Relaxed structures: amorphous SiO2/HfO2 with an oxide layer of 75% Na and 25% B

Each slab has the added oxide between SiO2 below and HfO2 above. Learned potentials melted, quenched and relaxed it. DFT then relaxed only its middle, for up to 12 steps.

A slab (B2Hf24Na6O102Si24), relaxed in r2SCAN:
158
Lattice="10.5 0 0 0 10.5 0 0 0 28" pbc="T T F"
O 0.8 4.905 5.205
O 2.121 7.28 5.189
O 3.674 9.359 5.495
O 4.831 1.484 5.599
O 0.813 2.128 5.551
O 10.127 7.461 5.56
O 3.021 3.514 5.666
Si 0.868 6.426 5.773
O 6.137 9.443 5.83
Si 1.425 3.586 5.954
O 0.05 10.174 5.964
Si 4.831 10.38 6.073
Si 3.241 7.932 6.161
O 5.405 4.219 6.339
O 4.287 6.705 6.346
Si 4.372 2.923 6.355
Si 9.913 8.779 6.514
O 6.742 6.724 6.582
Si 0.687 0.964 6.701
O 8.355 8.876 6.744
Si 6.857 8.357 6.826
Si 5.452 5.758 6.952
O 2.126 0.716 7.443
O 1.055 6.288 7.392
O 1.073 3.748 7.529
O 2.691 8.242 7.679
O 4.603 10.493 7.665
O 10.264 1.556 7.924
O 4.023 2.496 7.898
O 0.096 8.623 7.976
Si 3.498 0.993 8.296
Si 1.317 7.613 8.282
O 6.269 8.581 8.312
O 5.309 5.519 8.559
Si 0.381 2.865 8.683
O 9.584 3.598 9.43
Na 9.392 6.443 9.635
O 1.233 7.015 9.756
O 3.505 0.875 9.858
O 1.38 2.574 9.932
Si 6.451 8.656 9.909
Si 5.159 5.993 10.107
O 7.983 9.126 10.215
O 3.718 6.701 10.294
O 6.289 7.119 10.402
O 5.322 9.579 10.585
Si 2.263 6.366 10.882
Si 9.161 3.563 11.033
O 2.03 4.809 11.008
Si 3.953 10.347 11.01
O 2.684 9.345 11.098
O 5.329 4.816 11.17
O 8.559 5.083 11.238
O 0.013 8.823 11.259
Si 1.546 3.301 11.447
O 8.21 2.369 11.544
Si 8.925 8.993 11.564
O 10.485 3.494 11.938
O 8.341 7.552 12.1
Si 1.465 8.823 12.069
O 1.841 7.198 12.201
O 4.191 0.716 12.329
O 8.857 10.382 12.36
O 2.312 2.663 12.642
Si 8.236 6.004 12.572
Si 8.133 1.302 12.845
Si 5.387 4.78 12.832
O 6.584 0.837 13.012
O 5.374 3.168 13.142
O 6.868 5.466 13.185
Si 5.185 1.566 13.35
O 1.518 9.51 13.469
O 4.263 5.541 13.63
O 9.443 5.767 13.658
Na 2.541 0.837 13.926
O 8.787 1.815 14.212
Na 2.969 7.333 14.242
O 9.766 8.034 14.212
Na 10.252 0.016 14.297
B 10.259 6.734 14.265
Na 10.012 3.672 14.586
Na 3.283 3.701 14.651
O 4.543 1.28 14.78
O 0.902 6.376 14.863
O 8.321 9.665 15.172
B 9.036 8.557 15.28
O 6.466 2.076 16.525
O 0.117 2.567 16.455
O 9.24 7.854 16.458
Hf 7.993 0.698 16.634
O 2.889 2.232 16.642
O 3.028 4.895 16.637
O 3.084 7.387 16.586
O 6.408 7.364 16.715
O 6.262 10.111 16.704
O 2.873 10.213 16.703
O 6.465 4.885 16.795
O 9.883 5.219 16.788
O 10.071 10.453 16.819
Hf 4.667 0.978 16.856
Hf 1.355 6.116 16.867
Hf 4.736 6.19 17.119
Hf 1.271 1.081 17.24
Hf 8.077 6.208 17.232
O 8.397 2.324 18.049
Hf 6.577 3.383 18.136
Hf 10.033 3.572 18.128
O 1.032 7.685 18.065
Hf 3.001 3.54 18.232
Hf 2.93 8.811 18.154
Hf 6.372 8.78 18.232
Hf 9.88 8.931 18.22
O 4.752 2.391 18.359
O 4.653 7.616 18.538
O 8.108 10.149 18.505
O 1.277 4.923 18.583
O 4.631 10.147 18.635
O 1.251 2.375 18.735
O 8.199 4.804 18.707
O 4.644 4.92 18.684
O 8.166 7.585 18.66
O 1.206 10.095 18.739
O 2.939 3.742 20.325
O 6.437 3.744 20.326
O 9.938 3.739 20.329
O 2.939 8.99 20.34
O 6.437 8.992 20.341
O 9.938 8.988 20.339
O 2.939 1.016 20.528
O 6.442 1.017 20.53
O 9.939 1.011 20.533
O 2.938 6.269 20.525
O 6.444 6.268 20.53
O 9.941 6.266 20.526
Hf 1.189 5.154 20.811
Hf 4.69 5.157 20.811
Hf 8.191 5.154 20.814
Hf 1.191 10.402 20.824
Hf 4.689 10.404 20.824
Hf 8.188 10.402 20.826
Hf 2.941 2.493 21.91
Hf 6.44 2.492 21.911
Hf 9.94 2.488 21.912
Hf 2.94 7.735 21.92
Hf 6.441 7.737 21.922
Hf 9.941 7.735 21.92
O 1.19 1.344 22.342
O 4.69 1.345 22.341
O 8.19 1.343 22.346
O 1.192 3.783 22.281
O 4.686 3.784 22.281
O 8.186 3.781 22.283
O 1.189 6.588 22.341
O 4.69 6.59 22.34
O 8.195 6.588 22.344
O 1.19 9.03 22.296
O 4.688 9.03 22.296
O 8.185 9.028 22.297

A slab (B2Hf24Na6O102Si24), relaxed in r2SCAN:
158
Lattice="10.5 0 0 0 10.5 0 0 0 28" pbc="T T F"
O 8.537 1.519 5.161
O 7.627 9.33 5.197
O 7.318 6.586 5.263
O 8.149 4.062 5.436
O 9.685 7.836 5.393
O 0.241 3.421 5.504
O 1.026 5.926 5.667
Si 9.214 2.897 5.82
O 5.529 4.662 5.808
Si 8.112 7.9 5.827
Si 7.677 0.293 5.892
Si 7.079 5.138 5.997
O 2.837 4.144 6.055
Si 0.442 7.311 6.246
O 6.146 0.677 6.325
Si 1.261 4.443 6.305
O 1.574 8.473 6.512
Si 4.309 4.074 6.734
O 4.557 2.524 7.046
O 8.451 0.153 7.309
O 9.367 2.627 7.418
O 7.882 7.853 7.448
Si 5.653 1.527 7.644
O 7.405 5.312 7.589
O 10.353 6.924 7.697
O 3.285 7.091 7.809
O 0.984 4.418 7.925
Si 2.449 8.462 7.895
Si 8.473 1.536 8.178
O 7.002 2.208 8.248
O 4.376 4.827 8.168
O 3.362 9.729 8.243
Si 7.291 6.694 8.437
O 5.745 7.101 8.586
Si 4.351 6.326 8.744
O 5.452 0.438 8.813
O 1.43 8.349 9.164
Si 0.184 7.324 9.287
Na 7.587 9.637 9.298
Si 0.808 4.373 9.522
Si 4.13 10.345 9.531
O 9.088 1.149 9.628
O 7.961 6.503 9.848
O 3.337 1.131 10.027
O 2.152 3.625 10.024
O 0.604 5.917 10.006
O 10.06 3.507 10.149
O 3.796 6.353 10.24
O 9.637 8.148 10.264
O 4.653 9.266 10.59
Si 9.983 1.982 10.751
Si 2.449 2.223 10.798
O 1.006 1.471 10.927
O 5.984 4.906 10.924
Si 8.355 7.459 11.141
O 7.125 8.623 11.249
Si 4.794 5.752 11.422
Si 5.562 8.693 11.849
O 3.282 2.643 12.089
O 9.26 1.747 12.166
O 5.114 7.179 12.228
Na 7.579 4.66 12.39
O 3.712 5.028 12.403
O 8.611 6.722 12.477
Na 2.399 7.198 12.565
B 3.447 3.763 12.87
O 5.309 9.64 13.121
O 2.633 9.316 13.251
O 0.439 3.079 13.649
Si 9.55 2.238 13.719
O 8.231 3.101 14.027
Si 3.924 9.622 14.113
O 3.264 3.644 14.184
Na 0.795 9.895 14.361
O 6.426 4.813 14.517
O 1.876 5.973 14.514
Na 7.859 6.721 14.736
O 9.764 1.142 14.88
Na 4.444 5.773 14.872
O 3.809 0.493 15.024
Si 7.059 3.506 15.131
Hf 1.508 3.901 15.069
O 10.283 7.937 15.149
O 4.207 8.376 15.156
Si 0.655 6.611 15.371
O 10.29 5.205 15.479
O 6.155 2.214 15.553
Hf 4.487 1.617 16.512
O 2.671 2.935 16.459
O 7.919 3.759 16.55
O 6.456 7.158 16.691
O 0.251 3.075 16.845
O 8.57 10.03 16.831
Hf 9.782 1.172 16.948
O 1.176 6.857 16.914
O 0.7 10.136 16.876
Hf 4.832 8.221 17.021
O 5.509 10.213 17.015
O 8.98 6.64 17.208
O 5.008 3.684 17.308
O 4.037 6.158 17.328
Hf 9.838 8.475 17.288
Hf 9.579 4.756 17.417
B 4.477 4.861 18
O 3.102 1.219 18.2
O 8.232 1.642 18.171
O 3.104 8.466 18.227
Hf 1.878 2.966 18.322
Hf 7.067 10.28 18.333
Hf 6.812 3.259 18.351
Hf 2.299 6.513 18.5
Hf 7.298 6.803 18.459
Hf 1.934 10.108 18.492
O 3.191 4.591 18.707
O 8.339 8.542 18.73
O 0.538 1.373 18.824
O 5.813 1.508 18.84
O 8.168 4.829 18.822
O 0.642 4.899 18.782
O 5.639 5.147 18.89
O 5.826 8.415 18.9
O 0.571 8.473 18.921
O 1.694 3.186 20.538
O 6.941 3.191 20.517
O 1.692 6.691 20.54
O 6.939 6.695 20.519
O 1.693 10.193 20.539
O 6.939 10.202 20.515
O 4.412 3.193 20.721
O 9.666 3.188 20.725
O 4.41 6.695 20.717
O 9.667 6.692 20.728
O 4.41 10.194 20.719
O 9.666 10.191 20.723
Hf 0.284 1.44 21.02
Hf 5.529 1.444 21
Hf 0.281 4.939 21.022
Hf 5.528 4.944 21
Hf 0.282 8.442 21.022
Hf 5.527 8.446 20.998
Hf 2.948 3.19 22.119
Hf 8.189 3.189 22.106
Hf 2.948 6.692 22.12
Hf 8.189 6.692 22.107
Hf 2.948 10.192 22.12
Hf 8.19 10.193 22.104
O 1.653 1.444 22.497
O 4.097 1.441 22.537
O 6.897 1.448 22.476
O 9.339 1.439 22.538
O 1.651 4.941 22.497
O 4.096 4.944 22.535
O 6.896 4.946 22.474
O 9.335 4.939 22.538
O 1.652 8.443 22.497
O 4.097 8.442 22.536
O 9.337 8.443 22.54
O 6.897 8.451 22.469

A slab (B2Hf24Na6O102Si24), relaxed in r2SCAN:
158
Lattice="10.5 0 0 0 10.5 0 0 0 28" pbc="T T F"
O 0.289 7.352 5.113
O 8.168 8.371 5.111
O 5.524 9.154 5.243
O 7.539 0.433 5.271
O 8.546 5.795 5.321
O 2.95 8.216 5.318
O 7.878 3.098 5.647
Si 9.219 7.242 5.646
Si 7.068 9.426 5.713
O 3.415 0.221 5.973
O 9.895 1.526 6.04
O 10.325 4.081 6.018
Si 1.636 7.568 6.039
Si 4.06 9.236 5.972
Si 8.265 1.59 6.148
Si 8.732 4.411 6.139
O 1.94 2.366 6.167
Si 0.412 2.685 6.583
O 2.099 6.208 6.812
Si 2.875 1.327 7.017
O 1.203 8.597 7.229
O 9.375 7.399 7.263
O 7.112 9.356 7.345
O 4.313 8.902 7.524
O 7.849 1.303 7.727
O 4.19 2.051 7.663
O 8.316 4.594 7.683
Si 10.303 8.498 8.027
O 9.588 9.929 7.977
O 1.874 0.763 8.207
O 0.317 2.795 8.212
O 5.764 4.244 8.212
O 3.12 4.274 8.237
Si 2.657 5.803 8.287
Si 8.041 10.284 8.313
Si 4.426 3.384 8.566
O 3.954 6.67 8.743
Si 7.246 4.436 8.863
Si 4.224 8.257 8.982
Si 0.872 1.607 9.217
O 1.551 6.017 9.444
O 10.442 8.087 9.564
O 2.954 8.947 9.748
O 7.473 3.148 9.829
O 7.516 5.723 9.82
O 5.518 8.561 9.926
O 7.772 10.313 9.88
O 10.237 0.77 10.05
O 4.517 2.898 10.1
Si 0.671 6.936 10.436
O 1.767 2.171 10.458
Si 8.931 0.312 10.934
O 5.269 0.475 11.007
O 10.037 5.956 11.041
Si 8.402 5.905 11.179
Si 2.634 8.973 11.34
Si 5.511 9.39 11.348
Si 4.87 1.993 11.382
Si 7.586 3.011 11.438
O 1.553 7.761 11.554
O 8.447 1.668 11.702
O 7.951 7.262 11.844
O 1.936 10.372 11.841
Si 2.024 1.528 11.93
O 9.093 9.554 11.919
O 8.195 4.438 11.979
O 6.126 2.72 12.128
O 4.096 8.874 12.06
O 3.56 1.937 12.362
O 6.702 9.193 12.419
B 8.082 8.533 12.542
O 1.002 2.092 13.023
Na 0.254 9.536 13.407
Na 9.894 4.212 13.622
O 8.555 8.32 13.882
O 0.589 6.246 14.125
O 2.891 7.126 14.13
Na 4.801 8.148 14.154
Na 7.231 0.654 14.306
O 9.231 1.812 14.428
B 1.647 7.153 14.45
Si 0.292 1.86 14.58
Na 3.283 1.45 14.946
O 1.103 0.53 15.046
O 8.385 5.319 15.049
Hf 9.484 6.962 15.061
O 4.827 10.249 15.07
O 0.998 8.252 15.189
O 0.764 3.208 15.411
Na 4.615 4.728 16.639
O 9.421 8.145 16.728
Hf 1.07 9.665 16.66
O 2.679 5.813 16.817
O 6.763 0.641 16.893
Hf 7.914 4.707 16.942
O 10.076 5.574 16.915
O 6.471 6.047 16.854
O 6.506 8.646 16.896
Hf 4.953 10.015 16.922
O 2.865 0.075 17.042
O 9.882 0.234 17.045
O 3.091 3.035 17.017
Hf 1.371 4.339 16.986
O 6.295 3.438 17.14
Hf 8.161 9.6 17.467
O 8.576 2.979 18.018
O 1.218 8.18 18.099
O 4.364 8.302 18.055
Hf 6.677 1.985 18.342
Hf 2.789 1.653 18.369
O 1.009 2.957 18.423
Hf 2.895 6.936 18.422
Hf 9.941 6.964 18.433
Hf 6.248 7.181 18.392
Hf 9.985 1.667 18.509
O 4.771 0.971 18.668
O 8.192 5.715 18.809
O 1.169 0.456 18.931
O 8.151 8.271 18.903
O 8.193 0.56 18.988
O 1.155 5.719 18.953
O 4.655 5.873 18.957
O 2.928 1.71 20.566
O 6.424 1.707 20.565
O 9.927 1.705 20.564
O 2.92 6.959 20.56
O 6.427 6.956 20.562
O 9.929 6.956 20.562
O 2.925 4.432 20.756
O 6.427 4.431 20.756
O 9.927 4.427 20.752
O 2.927 9.684 20.757
O 6.426 9.68 20.754
O 9.927 9.68 20.753
Hf 1.177 0.3 21.047
Hf 4.677 0.301 21.049
Hf 8.177 0.298 21.047
Hf 1.175 5.55 21.044
Hf 4.676 5.548 21.044
Hf 8.178 5.547 21.045
Hf 2.926 2.965 22.149
Hf 6.426 2.963 22.148
Hf 9.926 2.963 22.147
Hf 2.925 8.213 22.145
Hf 6.426 8.213 22.144
Hf 9.927 8.212 22.145
O 1.177 1.672 22.52
O 4.677 1.673 22.521
O 8.176 1.671 22.516
O 1.176 6.921 22.518
O 4.672 6.923 22.512
O 8.178 6.921 22.515
O 1.174 4.114 22.574
O 4.675 4.115 22.574
O 8.178 4.114 22.575
O 1.175 9.364 22.574
O 4.677 9.363 22.574
O 8.175 9.363 22.573

A slab (B2Hf24Na6O102Si24), relaxed in r2SCAN:
158
Lattice="10.5 0 0 0 10.5 0 0 0 28" pbc="T T F"
O 8.62 4.161 5.072
O 0.747 5.16 5.23
O 5.714 4.137 5.264
O 2.702 7.331 5.357
O 5.277 7.773 5.544
O 3.892 2.138 5.692
Si 7.195 4.681 5.742
O 7.341 6.293 5.681
Si 10.064 4.243 5.892
Si 2.022 5.938 5.947
O 3.81 9.864 5.869
O 3.202 4.806 5.98
Si 4.367 3.67 6.115
Si 3.845 8.242 6.112
O 0.061 2.708 6.241
O 7.486 8.92 6.33
Si 6.628 7.547 6.398
O 9.301 0.423 6.51
Si 3.911 0.792 6.65
O 9.757 8.275 7.243
Si 8.727 9.537 7.161
O 7.202 4.192 7.28
O 9.688 4.899 7.343
O 1.394 6.51 7.329
Si 9.943 1.676 7.365
O 5.21 1.019 7.646
O 2.667 0.768 7.661
O 4.679 3.568 7.704
O 3.847 7.892 7.716
O 6.277 7.185 7.965
Si 0.535 7.675 8.05
Si 8.517 4.153 8.2
O 8.979 2.593 8.317
O 1.433 8.998 8.294
O 0.371 0.977 8.496
Si 5.148 2.332 8.633
O 8.257 10.079 8.612
Si 1.675 0.043 8.698
Si 4.896 7.31 8.822
O 6.467 2.762 9.488
O 8.281 5.074 9.492
O 4.328 5.95 9.509
O 0.135 7.015 9.48
O 4.068 1.884 9.738
O 4.943 8.318 10.045
O 2.277 0.084 10.2
Si 8.346 10.257 10.219
O 9.786 9.769 10.729
O 7.157 9.346 10.76
Si 3.526 0.866 10.86
O 8.011 1.218 10.869
Si 7.035 2.494 11.002
Si 3.695 5.576 10.973
O 2.107 5.964 11.011
Si 0.61 6.597 10.969
Si 8.37 5.189 11.088
O 3.807 4.007 11.222
Si 5.657 9.141 11.213
O 4.721 10.415 11.39
O 9.919 5.543 11.525
O 8.03 3.675 11.591
O 7.289 6.216 11.73
O 0.632 7.856 11.946
O 5.789 2.414 12.02
O 3.188 1.732 12.189
O 4.635 6.185 12.158
Si 10.258 9.224 12.22
Si 4.26 2.994 12.413
O 5.796 8.355 12.616
Si 6.058 6.749 12.696
O 0.845 10.305 12.788
O 9.038 8.946 13.168
Na 9.761 3.698 13.524
O 4.246 3.464 13.894
O 6.452 6.483 14.239
Hf 1.329 0.471 14.54
Na 8.823 7.26 14.537
Na 8.322 10.382 14.649
O 1.041 2.519 14.817
O 7.926 3.389 14.921
Na 4.699 1.677 15.041
Na 5.819 4.371 15.088
O 3.073 0.076 15.323
O 10.364 10.286 15.557
O 9.327 5.24 15.657
B 8.597 4.029 15.846
O 4.087 6.337 15.858
Hf 5.721 7.484 15.93
O 7.108 9.006 16.008
B 1.325 2.615 16.122
O 1.422 1.455 16.919
O 1.532 3.749 16.887
O 5.107 0.997 17.116
O 4.694 3.745 17.058
O 1.514 6.258 17.137
O 4.723 8.921 17.081
O 8.834 3.586 17.176
Hf 3.316 5.248 17.283
O 1.577 9.224 17.31
O 8.457 0.651 17.371
Hf 3.289 10.396 17.365
Hf 10.347 5.211 17.469
Hf 6.652 10.268 17.569
Hf 10.36 10.498 17.622
O 6.115 6.723 17.67
O 10.037 6.801 18.499
Hf 5.037 2.627 18.661
Hf 1.357 7.771 18.683
O 3.218 1.411 18.773
Hf 8.342 2.426 18.804
O 3.312 6.621 18.785
O 10.323 1.54 18.928
Hf 1.583 2.641 18.851
Hf 4.862 7.86 18.874
O 6.683 1.342 19
Na 7.961 7.006 19.029
O 6.799 3.825 19.205
O 3.204 3.96 19.183
O 0.01 4.092 19.18
O 6.594 9.08 19.157
O 3.319 9.212 19.211
O 10.407 9.267 19.192
O 1.524 2.767 20.868
O 5.022 2.773 20.865
O 8.531 2.767 20.867
O 1.527 8.017 20.875
O 5.026 8.021 20.873
O 8.535 8.016 20.876
O 1.523 0.044 21.071
O 5.024 0.046 21.065
O 8.527 0.043 21.069
O 1.525 5.295 21.068
O 5.027 5.299 21.061
O 8.527 5.296 21.065
Hf 3.276 4.185 21.349
Hf 6.776 4.186 21.348
Hf 10.276 4.182 21.353
Hf 3.273 9.433 21.358
Hf 6.774 9.434 21.357
Hf 10.276 9.431 21.362
Hf 5.023 1.522 22.45
Hf 1.524 1.522 22.456
Hf 8.525 1.52 22.454
Hf 1.527 6.768 22.46
Hf 5.028 6.769 22.455
Hf 8.529 6.767 22.459
O 3.273 2.817 22.824
O 6.773 2.816 22.82
O 10.274 2.816 22.829
O 3.275 8.065 22.832
O 6.778 8.065 22.829
O 10.28 8.063 22.838
O 3.275 0.377 22.88
O 6.772 0.376 22.878
O 10.273 0.374 22.884
O 3.28 5.622 22.877
O 6.777 5.623 22.876
O 10.276 5.621 22.881

A slab (B2Hf24Na6O102Si24), relaxed in r2SCAN:
158
Lattice="10.5 0 0 0 10.5 0 0 0 28" pbc="T T F"
O 6.755 5.609 5.237
O 3.919 6.022 5.228
O 9.316 6.219 5.245
O 10.026 8.776 5.244
O 8.464 3.611 5.412
O 1.366 6.71 5.41
O 8.96 0.891 5.626
Si 8.218 5.173 5.811
Si 10.4 7.28 5.812
O 2.693 2.35 5.924
Si 5.292 5.45 5.911
O 5.055 3.831 5.978
O 0.951 0.298 6.092
Si 9.948 10.167 6.094
Si 8.991 2.382 6.331
Si 2.692 6.386 6.262
O 4.995 1.237 6.619
Si 4.161 2.634 6.596
O 0.071 2.704 6.603
Si 1.38 1.749 6.69
O 3.12 7.67 7.156
O 5.299 9.043 7.23
O 5.401 6.365 7.278
O 2.547 5.173 7.355
O 8.339 5.241 7.43
O 10.437 7.407 7.442
O 9.418 9.768 7.592
Si 5.199 0.071 7.745
O 8.08 2.36 7.685
Si 4.609 7.704 7.813
O 3.86 3.095 8.118
O 1.715 1.569 8.253
Si 9.597 8.398 8.442
O 6.625 0.3 8.452
O 3.906 0.121 8.723
Si 3.162 4.442 8.683
O 8.208 7.57 8.711
Si 8.342 5.941 8.871
Si 7.384 1.632 8.958
Na 10.463 0.502 9.388
Si 2.688 0.861 9.417
O 1.682 4.132 9.393
O 4.627 7.869 9.379
O 9.768 5.515 9.65
O 3.914 5.401 9.71
O 0.015 8.586 9.733
O 6.44 2.627 9.825
O 7.079 5.623 9.831
O 8.535 1.134 9.956
O 1.881 10.15 10.121
Si 0.392 4.463 10.321
Si 3.933 6.874 10.45
O 3.078 1.958 10.498
O 9.993 3.134 10.602
O 2.457 7.535 10.658
Si 1.342 8.736 10.746
Si 9.142 1.923 11.284
Si 6.526 5.904 11.373
Si 6.357 2.883 11.454
O 5.101 6.734 11.545
O 0.953 5.027 11.738
O 10.139 0.882 11.917
O 6.146 4.407 11.852
Si 3.492 1.963 12.087
O 5.138 2.046 12.096
O 7.798 2.397 12.086
O 7.599 6.67 12.248
O 0.691 8.756 12.18
Na 9.9 6.631 12.356
O 7.915 9.657 12.648
O 3.039 0.534 12.666
O 2.756 3.231 12.737
Si 1.914 4.622 13.121
Hf 9.748 9.82 13.248
O 2.99 5.821 13.292
Hf 7.345 8.082 13.856
O 4.123 8.915 13.939
Na 6.777 0.985 14.129
O 9.278 7.978 14.094
Si 3.348 10.314 14.139
O 0.937 4.389 14.338
O 9.4 0.78 14.57
O 4.359 0.987 14.746
Hf 3.804 6.98 14.75
O 6.089 6.792 14.865
O 1.955 10.292 14.966
O 7.01 9.495 15.246
Na 1.448 2.192 15.355
Na 0.264 6.37 15.433
O 2.109 7.676 15.388
B 4.39 1.991 15.718
O 5.434 2.883 15.662
B 9.406 1.042 15.882
O 4.14 5.633 16.234
O 8.375 1.715 16.541
O 10.456 0.691 16.71
O 3.416 2.031 16.705
O 10.095 8.267 16.681
Hf 1.404 9.07 16.651
O 4.838 8.135 16.759
Hf 5.929 6.188 16.888
Hf 6.446 9.386 17.093
O 5.712 0.787 17.167
O 7.311 4.634 17.304
Hf 6.545 2.654 17.373
O 7.389 7.555 17.537
O 2.782 9.99 17.893
O 1.995 7.557 17.974
Na 3.463 4.531 18.236
O 8.005 9.955 18.257
Hf 4.073 0.922 18.372
Hf 9.171 8.128 18.371
Hf 9.31 0.998 18.457
Hf 3.754 8.044 18.498
Hf 8.984 4.308 18.595
O 5.105 2.731 18.823
O 10.393 2.888 18.796
O 9.812 6.156 18.769
O 5.019 6.377 18.798
O 7.88 2.588 18.89
O 5.118 9.683 18.958
O 10.419 9.773 18.966
O 3.888 1.008 20.566
O 9.138 1.013 20.564
O 3.892 4.509 20.566
O 9.141 4.514 20.565
O 3.894 8.014 20.569
O 9.145 8.007 20.567
O 1.163 1.008 20.76
O 6.412 1.009 20.763
O 1.167 4.509 20.762
O 6.416 4.51 20.76
O 1.171 8.008 20.76
O 6.419 8.007 20.762
Hf 0.049 2.759 21.047
Hf 5.298 2.76 21.05
Hf 0.051 9.757 21.047
Hf 0.051 6.259 21.05
Hf 5.302 6.258 21.051
Hf 5.299 9.757 21.051
Hf 2.634 1.007 22.149
Hf 7.883 1.009 22.148
Hf 7.886 4.509 22.15
Hf 2.634 4.506 22.15
Hf 2.637 8.007 22.152
Hf 7.888 8.008 22.15
O 3.925 2.758 22.519
O 9.176 2.761 22.516
O 3.929 6.256 22.52
O 9.18 6.258 22.522
O 3.929 9.759 22.524
O 9.178 9.761 22.515
O 1.485 2.756 22.576
O 6.735 2.76 22.577
O 1.488 6.259 22.58
O 6.739 6.258 22.579
O 1.487 9.757 22.576
O 6.737 9.757 22.577

A slab (B2Hf24Na6O102Si24), relaxed in r2SCAN:
158
Lattice="10.5 0 0 0 10.5 0 0 0 28" pbc="T T F"
O 10.09 9.16 5.096
O 9.346 1.275 5.18
O 10.116 6.56 5.166
O 9.196 4.045 5.312
O 2.081 8.043 5.406
Si 0.441 7.893 5.678
O 7.469 5.895 5.846
Si 9.2 10.285 5.872
Si 9.087 5.543 5.957
O 4.703 9.292 5.996
O 7.614 9.796 5.968
Si 9.341 2.633 6.101
O 5.853 1.203 6.162
O 4.55 5.86 6.153
Si 3.198 8.731 6.478
Si 6.062 10.117 6.508
O 5.995 3.833 6.623
Si 6.083 5.442 6.619
O 0.166 2.857 7.003
Si 6.465 2.39 7.105
O 8.076 2.392 7.081
O 2.293 9.936 7.072
O 0.282 7.858 7.319
O 10.027 10.475 7.277
O 1.754 5.787 7.42
Si 3.392 6.002 7.354
O 9.614 5.577 7.534
O 3.493 7.612 7.631
Si 1.002 10.329 7.972
O 6.267 6.156 8.062
Si 0.398 6.431 8.13
O 6.15 9.936 8.124
O 3.85 4.76 8.324
Si 0.568 2.601 8.545
O 1.461 1.271 8.553
O 6.029 2.026 8.623
O 1.436 3.804 9.132
Si 6.255 0.569 9.306
O 0.727 9.53 9.365
O 9.742 2.409 9.461
Si 2.929 4.25 9.569
Si 6.445 5.997 9.662
O 0.426 6.596 9.706
O 7.805 0.493 9.807
O 6.571 4.427 10.064
O 5.084 6.732 10.083
Si 8.838 1.551 10.471
O 3.57 3.083 10.455
O 2.76 5.571 10.47
O 5.282 0.439 10.582
O 7.609 6.722 10.57
O 3.277 8.552 10.739
Si 0.342 9.771 10.899
Si 4.625 7.721 11.237
O 9.821 0.492 11.272
Si 0.232 6.856 11.296
O 7.985 2.566 11.392
O 10.158 8.389 11.432
Si 6.859 3.738 11.526
O 5.845 8.703 11.627
B 2.899 9.467 11.697
O 1.649 9.987 11.822
O 9.654 5.827 11.86
Si 3.888 3.076 12.066
Si 2.857 5.812 12.062
Si 8.111 6.264 12.089
Si 5.32 10.226 12.08
O 5.494 3.263 12.178
O 1.491 6.661 12.309
Na 8.037 9.462 12.288
O 7.365 4.909 12.519
O 4.123 6.757 12.46
O 3.825 9.813 12.617
O 3.084 4.372 12.725
O 3.544 1.74 12.791
O 6.215 0.329 13.201
O 7.995 7.398 13.198
Na 1.556 9.492 14.472
B 8.155 7.81 14.615
Hf 4.24 1.405 14.725
O 9.428 8.132 14.989
Na 4.684 6.335 15.05
O 3.191 2.903 15.242
O 2.709 7.664 15.289
O 7.01 7.954 15.286
Na 6.919 0.046 15.359
Na 1.046 6.191 15.362
O 5.943 2.08 15.548
O 3.32 10.394 15.473
Hf 3.258 8.69 16.795
O 1.416 4.62 16.914
O 4.742 4.632 16.949
O 1.127 9.59 16.918
O 7.938 4.207 17.011
O 4.869 7.324 17
O 5.195 9.795 17.018
O 8.185 9.788 17.007
Hf 2.939 3.355 17.147
Hf 9.873 8.511 17.068
Hf 6.216 3.186 17.228
Na 10.114 3.248 17.255
O 0.461 6.975 17.4
Hf 6.609 8.242 17.453
O 1.758 1.882 17.616
O 8.403 7.167 17.553
O 4.422 2.165 17.944
O 6.796 1.571 18.337
Hf 1.135 0.337 18.544
O 9.899 1.476 18.516
O 2.906 7.045 18.506
Hf 4.951 0.421 18.632
Hf 8.074 5.458 18.588
Hf 1.313 5.708 18.598
Hf 4.615 5.91 18.574
Hf 8.33 0.39 18.693
O 6.41 6.811 18.902
O 3.077 9.97 18.892
O 9.96 9.421 19.036
O 6.388 4.29 19.101
O 3.011 4.444 19.063
O 9.956 4.736 19.076
O 6.562 9.56 19.149
O 1.232 0.303 20.743
O 4.744 0.298 20.747
O 8.244 0.303 20.745
O 4.743 5.548 20.742
O 1.227 5.551 20.74
O 8.231 5.554 20.743
O 1.232 3.027 20.934
O 4.735 3.022 20.932
O 8.233 3.027 20.936
O 1.238 8.278 20.93
O 4.74 8.275 20.935
O 8.239 8.276 20.94
Hf 2.984 4.141 21.221
Hf 6.484 4.145 21.226
Hf 9.982 4.146 21.224
Hf 2.989 9.394 21.227
Hf 6.491 9.393 21.229
Hf 9.988 9.398 21.227
Hf 1.233 1.561 22.325
Hf 4.736 1.56 22.326
Hf 8.236 1.56 22.326
Hf 1.235 6.811 22.32
Hf 4.738 6.808 22.324
Hf 8.237 6.808 22.328
O 2.986 0.269 22.694
O 6.492 0.27 22.698
O 9.989 0.27 22.701
O 2.985 5.518 22.686
O 6.486 5.518 22.7
O 9.982 5.519 22.696
O 2.985 2.71 22.752
O 6.482 2.711 22.755
O 9.983 2.712 22.753
O 2.986 7.958 22.752
O 6.486 7.96 22.757
O 9.991 7.961 22.753
